Relaxed structures from a DFT study of gaseous HfCp; name: (cyclopentadienyl)hafnium

They can include metastable forms and fragments. An ion may have rearranged or come apart. Learned potentials proposed many of the starting structures.

The neutral form of HfCp (5 C, 5 H and 1 Hf atoms, doublet), relaxed in ωB97X-D3(BJ):
11
pbc="F F F"
Hf -0.319 -1.848 0.591
C -0.26 -0.048 -1.196
C -1.148 0.372 -0.188
C -0.406 0.546 1.008
C 0.95 0.223 0.725
C 1.03 -0.144 -0.641
H -0.532 -0.307 -2.209
H -2.212 0.516 -0.302
H -0.798 0.885 1.955
H 1.776 0.273 1.419
H 1.919 -0.467 -1.161

The cation of HfCp (5 C, 5 H and 1 Hf atoms, charge +1, singlet), relaxed in ωB97X-D3(BJ):
11
pbc="F F F"
Hf 1.448 -0.822 0.932
C -0.796 0.121 0.917
C 0.103 1.119 0.471
C 0.659 0.686 -0.76
C 0.099 -0.579 -1.068
C -0.798 -0.924 -0.033
H -1.371 0.146 1.832
H 0.324 2.048 0.978
H 1.374 1.228 -1.362
H 0.325 -1.18 -1.939
H -1.368 -1.841 0.033

The anion of HfCp (5 C, 5 H and 1 Hf atoms, charge -1, triplet), relaxed in ωB97X-D3(BJ):
11
pbc="F F F"
Hf -0.233 -1.822 0.576
C -0.301 -0.132 -1.183
C -1.178 0.308 -0.15
C -0.395 0.575 1.01
C 0.966 0.3 0.694
C 1.025 -0.136 -0.661
H -0.59 -0.416 -2.184
H -2.249 0.419 -0.232
H -0.769 0.921 1.962
H 1.807 0.403 1.365
H 1.917 -0.421 -1.198
